Relaxed surfaces of AgCuVO4 (Pnma)

Miller indices refer to the conventional cell with roughly a = 9.3 Å, b = 6.8 Å, c = 5.4 Å. A slab's termination, or an adsorbate's site, needn't be the most stable one. Unless it was free, the lattice is the bulk crystal's, which may come from another functional.

A (010) slab with CH3 added as an adsorbate (Ag16CCu16H3O64V16, net moment 0.6 μB), relaxed in r2SCAN+U with the first 34 atoms held:
116
Lattice="9.1741 0 0 0 10.7633 0 0 0 28.0901" pbc="T T F"
O 7.456 1.321 6.281
O 7.456 6.703 6.281
O 2.755 2.296 6.807
O 3.882 5.063 6.809
O 2.754 7.677 6.806
O 3.881 10.444 6.808
Ag 6.152 4.981 6.921
Ag 6.152 10.363 6.92
Ag 0.816 3.264 7.15
Ag 0.815 8.646 7.15
Cu 4.32 3.326 7.166
Cu 4.319 8.707 7.165
O 7.876 3.756 7.507
O 7.876 9.138 7.507
V 2.804 0.786 7.675
V 7.269 2.147 7.69
V 2.803 6.168 7.675
V 7.268 7.529 7.69
O 1.24 0.167 7.839
O 1.24 5.549 7.839
O 5.472 2.095 7.982
O 5.472 7.477 7.982
O 8.082 1.319 8.965
O 8.082 6.701 8.965
O 3.368 1.116 9.243
O 3.367 6.499 9.243
Cu 0.071 5.244 9.411
Cu 0.071 10.625 9.411
Cu 4.667 2.476 9.722
O 1.14 3.653 9.706
Cu 4.667 7.858 9.722
O 1.14 9.034 9.706
O 5.664 4.128 9.76
O 5.665 9.509 9.761
Ag 7.916 2.449 11.005
O 8.129 4.849 11.047
Ag 7.916 7.83 11.002
O 8.13 10.225 11.047
O 5.786 1.163 11.108
V 1.718 2.86 11.098
V 6.321 4.944 11.098
O 5.783 6.549 11.107
V 1.717 8.242 11.1
V 6.323 10.322 11.1
O 1.167 1.266 11.155
O 3.533 2.988 11.24
Ag 3.283 5.318 11.182
O 1.166 6.65 11.153
O 3.533 8.372 11.241
Ag 3.285 10.698 11.177
O 1.07 3.727 12.421
O 1.072 9.102 12.432
O 5.761 4.104 12.487
O 5.763 9.482 12.491
Cu 9.173 5.303 12.707
Cu 0.01 10.68 12.706
Cu 4.598 2.6 12.886
Cu 4.596 7.985 12.889
O 8.029 1.418 13.105
O 8.019 6.817 13.113
O 3.53 1.021 13.179
O 3.518 6.42 13.181
O 1.068 0.304 14.371
Ag 1.309 2.64 14.445
O 3.427 3.947 14.418
O 1.055 5.693 14.363
V 2.882 0.165 14.509
O 5.655 2.146 14.528
V 7.463 2.255 14.492
O 8.008 3.854 14.49
V 2.869 5.537 14.494
V 7.449 7.643 14.502
Ag 1.31 8.031 14.474
O 7.977 9.248 14.529
O 3.443 9.335 14.468
Ag 5.869 5.142 14.567
O 5.642 7.539 14.55
Ag 5.862 10.524 14.58
O 8.092 1.432 15.842
O 3.476 0.972 15.884
Cu 9.118 5.174 15.905
O 3.465 6.317 15.886
O 8.092 6.822 15.855
Cu 9.128 10.585 15.92
Cu 4.559 2.57 16.149
Cu 4.519 7.912 16.159
O 1.271 3.853 16.377
O 1.245 9.256 16.415
O 5.746 4.004 16.587
O 5.706 9.365 16.669
O 8.307 4.77 17.642
O 8.207 10.172 17.648
O 3.464 2.894 17.732
O 3.435 8.216 17.751
V 1.865 3.451 17.931
V 6.505 4.819 17.906
V 6.466 10.226 17.913
O 5.844 1.015 18.014
V 1.862 8.833 17.96
O 5.89 6.43 18.075
Ag 7.718 7.663 18.267
Ag 3.661 0.647 18.393
Ag 3.786 5.89 18.421
Cu 0.307 0.559 18.479
Cu 0.353 5.934 18.49
Ag 7.683 2.329 18.648
O 0.85 2.302 18.733
O 0.793 7.698 18.76
O 1.898 4.902 18.901
O 1.904 10.244 18.94
O 6.265 3.982 19.298
O 6.268 9.382 19.466
H 4.708 8.192 20.086
C 5.235 9.099 20.388
H 4.521 9.93 20.427
H 5.679 8.961 21.375

A (010) slab with CH3 added as an adsorbate (Ag16CCu16H3O64V16, net moment 1 μB), relaxed in r2SCAN+U with the first 34 atoms held:
116
Lattice="9.1741 0 0 0 10.7633 0 0 0 28.0901" pbc="T T F"
O 7.456 1.321 6.281
O 7.456 6.703 6.281
O 2.755 2.296 6.807
O 3.882 5.063 6.809
O 2.754 7.677 6.806
O 3.881 10.444 6.808
Ag 6.152 4.981 6.921
Ag 6.152 10.363 6.92
Ag 0.816 3.264 7.15
Ag 0.815 8.646 7.15
Cu 4.32 3.326 7.166
Cu 4.319 8.707 7.165
O 7.876 3.756 7.507
O 7.876 9.138 7.507
V 2.804 0.786 7.675
V 7.269 2.147 7.69
V 2.803 6.168 7.675
V 7.268 7.529 7.69
O 1.24 0.167 7.839
O 1.24 5.549 7.839
O 5.472 2.095 7.982
O 5.472 7.477 7.982
O 8.082 1.319 8.965
O 8.082 6.701 8.965
O 3.368 1.116 9.243
O 3.367 6.499 9.243
Cu 0.071 5.244 9.411
Cu 0.071 10.625 9.411
Cu 4.667 2.476 9.722
O 1.14 3.653 9.706
Cu 4.667 7.858 9.722
O 1.14 9.034 9.706
O 5.664 4.128 9.76
O 5.665 9.509 9.761
Ag 7.916 2.445 11.014
O 8.129 4.841 11.043
Ag 7.915 7.84 10.988
O 8.124 10.229 11.047
O 5.783 1.168 11.105
O 1.166 1.264 11.147
V 1.717 2.857 11.099
V 6.321 4.943 11.1
O 5.786 6.547 11.1
V 1.723 8.241 11.094
V 6.317 10.326 11.103
O 3.534 2.99 11.241
Ag 3.285 5.315 11.181
O 1.171 6.649 11.154
O 3.536 8.37 11.243
Ag 3.284 10.701 11.183
O 1.07 3.713 12.43
O 1.076 9.119 12.413
O 5.758 4.109 12.493
O 5.751 9.495 12.495
Cu 0.004 5.295 12.7
Cu 9.165 10.676 12.718
Cu 4.604 2.603 12.889
Cu 4.598 7.986 12.894
O 8.025 1.424 13.117
O 8.024 6.811 13.076
O 3.508 1.05 13.177
O 3.538 6.405 13.18
O 1.059 0.282 14.392
O 1.063 5.683 14.356
Ag 1.331 8.017 14.388
O 7.998 9.279 14.449
V 2.87 0.179 14.502
O 5.643 2.129 14.536
V 7.454 2.243 14.514
Ag 1.288 2.655 14.484
O 7.991 3.844 14.515
O 3.427 3.966 14.496
V 2.874 5.561 14.512
O 5.651 7.544 14.539
V 7.46 7.67 14.453
O 3.422 9.35 14.464
Ag 5.88 5.151 14.583
Ag 5.848 10.514 14.615
O 8.115 1.412 15.849
O 8.121 6.886 15.789
O 3.435 0.967 15.902
Cu 9.106 5.251 15.912
O 3.429 6.404 15.884
Cu 9.096 10.511 15.9
Cu 4.499 2.559 16.158
Cu 4.6 7.924 16.205
O 1.17 3.875 16.427
O 1.168 9.063 16.418
O 5.732 3.942 16.578
O 5.764 9.378 16.678
O 8.217 4.967 17.616
O 8.34 10.161 17.671
O 3.342 2.901 17.75
O 3.436 8.358 17.76
V 6.431 4.861 17.853
O 5.656 6.406 17.904
V 1.874 8.912 17.933
V 1.772 3.523 17.982
V 6.55 10.233 17.952
O 5.963 1.091 18.062
Cu 0.269 0.692 18.428
Ag 3.837 0.695 18.434
Ag 3.63 5.878 18.376
Cu 0.129 6.176 18.497
Ag 7.621 2.366 18.705
O 1.892 10.435 18.734
O 0.699 2.403 18.855
O 1.778 4.972 18.899
Ag 7.247 7.578 18.955
O 0.959 7.765 19.121
O 6.257 4.059 19.288
O 6.306 9.502 19.416
C 1.462 7.731 20.475
H 2.212 6.945 20.571
H 1.901 8.699 20.718
H 0.628 7.529 21.146

A (010) slab with CH3 added as an adsorbate (Ag16CCu16H3O64V16, net moment 0.6 μB), relaxed in r2SCAN+U with the first 34 atoms held:
116
Lattice="9.1741 0 0 0 10.7633 0 0 0 28.0901" pbc="T T F"
O 7.456 1.321 6.281
O 7.456 6.703 6.281
O 2.755 2.296 6.807
O 3.882 5.063 6.809
O 2.754 7.677 6.806
O 3.881 10.444 6.808
Ag 6.152 4.981 6.921
Ag 6.152 10.363 6.92
Ag 0.816 3.264 7.15
Ag 0.815 8.646 7.15
Cu 4.32 3.326 7.166
Cu 4.319 8.707 7.165
O 7.876 3.756 7.507
O 7.876 9.138 7.507
V 2.804 0.786 7.675
V 7.269 2.147 7.69
V 2.803 6.168 7.675
V 7.268 7.529 7.69
O 1.24 0.167 7.839
O 1.24 5.549 7.839
O 5.472 2.095 7.982
O 5.472 7.477 7.982
O 8.082 1.319 8.965
O 8.082 6.701 8.965
O 3.368 1.116 9.243
O 3.367 6.499 9.243
Cu 0.071 5.244 9.411
Cu 0.071 10.625 9.411
Cu 4.667 2.476 9.722
O 1.14 3.653 9.706
Cu 4.667 7.858 9.722
O 1.14 9.034 9.706
O 5.664 4.128 9.76
O 5.665 9.509 9.761
Ag 7.915 2.451 11.002
O 8.129 4.85 11.046
Ag 7.915 7.832 11
O 8.129 10.225 11.047
O 5.786 1.163 11.107
V 1.717 2.859 11.097
V 6.321 4.945 11.097
O 5.783 6.549 11.106
V 1.717 8.242 11.1
V 6.322 10.323 11.101
O 1.166 1.265 11.152
O 3.533 2.988 11.24
Ag 3.285 5.317 11.18
O 1.167 6.649 11.153
O 3.532 8.372 11.241
Ag 3.284 10.698 11.177
O 1.068 3.725 12.42
O 1.071 9.102 12.432
O 5.761 4.105 12.486
O 5.761 9.484 12.493
Cu 0.001 5.305 12.702
Cu 0.009 10.681 12.706
Cu 4.597 2.6 12.885
Cu 4.595 7.988 12.891
O 8.029 1.421 13.102
O 8.019 6.818 13.108
O 3.525 1.022 13.179
O 3.523 6.418 13.179
O 1.064 0.305 14.372
Ag 1.307 2.638 14.441
O 3.428 3.946 14.414
O 1.058 5.694 14.355
V 2.879 0.164 14.507
O 5.652 2.144 14.524
V 7.459 2.256 14.489
O 8.006 3.855 14.494
V 2.871 5.536 14.491
V 7.451 7.644 14.498
Ag 1.311 8.032 14.474
O 7.976 9.249 14.527
O 3.438 9.334 14.464
Ag 5.868 5.144 14.567
O 5.643 7.539 14.553
Ag 5.86 10.52 14.588
O 8.082 1.428 15.838
O 8.1 6.823 15.847
O 3.477 0.967 15.884
Cu 9.123 5.174 15.895
O 3.463 6.313 15.885
Cu 9.122 10.586 15.921
Cu 4.555 2.565 16.147
Cu 4.522 7.904 16.169
O 1.277 3.854 16.369
O 1.235 9.256 16.416
O 5.747 3.995 16.583
O 5.689 9.373 16.68
O 8.31 4.772 17.63
O 8.195 10.174 17.649
O 3.461 2.889 17.731
O 3.42 8.209 17.751
V 1.864 3.452 17.925
V 6.509 4.83 17.885
V 6.455 10.229 17.923
O 5.835 1.018 18.037
O 5.886 6.444 18.016
V 1.851 8.834 17.961
Ag 7.714 7.666 18.27
Ag 3.653 0.646 18.403
Ag 3.79 5.889 18.414
Cu 0.296 0.565 18.472
Cu 0.351 5.934 18.482
O 0.845 2.307 18.727
Ag 7.669 2.339 18.672
O 0.78 7.697 18.762
O 1.897 4.908 18.891
O 1.897 10.245 18.939
O 6.267 4.02 19.293
O 6.269 9.367 19.466
H 4.655 8.219 20.028
C 5.241 9.066 20.389
H 4.577 9.929 20.511
H 5.701 8.822 21.347
